Relaxed structures: I41/amd Sn(100) on C2/m Ni3Sn4(001)

4 cells of Sn(100) on 3 of Ni3Sn4(001), with [012] along [1-30]; the film is strained by +3.9% and −4.8% in the plane and +0.6% along its normal. The learned potential PET-MAD placed the film on the substrate, for up to three pairs of terminations. DFT then relaxed up to 6 Å on each side of the interface, with the rest of the substrate held and the rest of the film rigid, and the same atoms of each slab alone.

The interface (Ni27Sn68), relaxed in r2SCAN+rVV10:
95
Lattice="-6.0609 -6.0676 0 6.0609 -6.0676 0 0 0 38.4" pbc="T T F"
Sn -2.021 -9.985 7.042
Sn 2.02 -9.985 7.042
Sn 0 -3.917 7.042
Ni 0 -11.572 7.129
Ni -2.02 -5.504 7.129
Ni 2.02 -5.504 7.129
Sn -4.042 -7.096 7.501
Sn -0.002 -7.096 7.501
Sn 4.039 -7.096 7.501
Ni -0.001 -9.399 8.55
Ni -2.022 -3.331 8.55
Ni 2.019 -3.331 8.55
Sn 0 -11.771 9.576
Sn -2.02 -5.703 9.576
Sn 2.021 -5.703 9.576
Sn -2.021 -8.942 10.099
Sn 2.019 -8.942 10.099
Sn -0.001 -2.874 10.099
Ni -4.04 -7.268 10.266
Ni 0 -7.268 10.266
Ni 4.041 -7.268 10.266
Ni -2.02 -6.859 11.899
Ni 2.02 -6.859 11.899
Ni 0 -0.791 11.899
Sn -4.041 -5.152 12.015
Sn 0 -5.152 12.015
Sn 4.041 -5.152 12.015
Sn 0 -8.427 12.646
Sn -2.02 -2.36 12.646
Sn 2.02 -2.36 12.646
Ni 0 -10.773 13.588
Ni -2.02 -4.705 13.588
Ni 2.02 -4.705 13.588
Sn -2.02 -7.05 14.529
Sn 2.02 -7.05 14.529
Sn 0 -0.982 14.529
Sn -4.041 -4.257 15.161
Sn 0 -4.258 15.161
Sn 4.041 -4.257 15.161
Ni 0 -8.619 15.276
Ni -2.02 -2.551 15.276
Ni 2.02 -2.551 15.276
Ni -2.009 -8.197 16.914
Ni 2.021 -8.187 16.906
Ni -0.011 -2.129 16.914
Sn -4.04 -6.51 17.033
Sn -0.003 -6.505 17.054
Sn 4.045 -6.504 17.055
Sn 2.021 -3.69 17.601
Sn 0.003 -9.764 17.67
Sn -2.023 -3.697 17.67
Ni -6.057 -6.065 18.617
Ni -2.023 -6.067 18.615
Ni 2.021 -6.026 18.617
Sn 2.021 -8.327 19.547
Sn -2.028 -8.407 19.607
Sn 0.01 -2.338 19.605
Sn -4.039 -5.722 20.135
Ni 2.021 -3.959 20.083
Ni 0.057 -9.95 20.234
Sn -0.034 -5.6 20.183
Sn 4.075 -5.598 20.186
Ni -2.074 -3.882 20.233
Sn 2.03 -9.662 22.249
Sn -1.047 -9.572 22.577
Sn 2.034 -3.729 22.623
Sn -0.948 -3.504 22.568
Sn -4.022 -6.809 22.898
Sn -0.958 -6.625 22.91
Sn 5.033 -6.627 22.912
Sn 2.038 -6.804 23.098
Sn -4.027 -4.836 25.309
Sn -0.994 -11.083 25.558
Sn -1 -5.016 25.556
Sn 2.034 -4.792 25.584
Sn -0.985 -8.088 25.72
Sn -1.002 -2.019 25.72
Sn -4.023 -7.869 25.757
Sn 2.038 -7.926 25.821
Sn 2.041 -9.731 28.578
Sn -0.988 -9.432 28.576
Sn -4.02 -6.697 28.578
Sn 2.041 -6.697 28.578
Sn -0.988 -6.398 28.576
Sn 5.073 -6.398 28.576
Sn 2.041 -3.663 28.578
Sn -0.988 -3.364 28.576
Sn -0.993 -8.113 31.374
Sn -4.026 -8.003 31.378
Sn 2.035 -8.003 31.378
Sn -0.993 -5.079 31.374
Sn 5.068 -5.079 31.374
Sn -4.026 -4.97 31.378
Sn 2.035 -4.97 31.378
Sn -0.993 -2.045 31.374

The strained slab of I41/amd Sn(100) alone (Sn32), relaxed in r2SCAN+rVV10:
32
Lattice="-6.0609 -6.0676 0 6.0609 -6.0676 0 0 0 21.6" pbc="T T F"
Sn -0.996 -9.519 6.637
Sn 2.035 -9.488 6.637
Sn -4.026 -6.454 6.636
Sn -0.996 -6.485 6.639
Sn 2.035 -6.454 6.638
Sn 5.065 -6.484 6.636
Sn -0.996 -3.451 6.639
Sn 2.035 -3.42 6.637
Sn -0.996 -11.091 9.362
Sn -0.996 -8.057 9.363
Sn -4.025 -7.92 9.361
Sn 2.036 -7.92 9.363
Sn -0.996 -5.023 9.364
Sn -4.025 -4.886 9.362
Sn 2.036 -4.886 9.363
Sn -0.996 -1.989 9.363
Sn 2.038 -9.663 12.3
Sn -0.991 -9.364 12.297
Sn -4.023 -6.63 12.3
Sn 2.038 -6.63 12.3
Sn -0.991 -6.33 12.297
Sn 5.07 -6.33 12.297
Sn 2.038 -3.596 12.3
Sn -0.991 -3.297 12.297
Sn -0.997 -11.079 15.095
Sn -0.997 -8.045 15.095
Sn -4.03 -7.936 15.099
Sn 2.031 -7.936 15.099
Sn -0.997 -5.011 15.095
Sn -4.03 -4.902 15.099
Sn 2.031 -4.902 15.099
Sn -0.997 -1.978 15.095
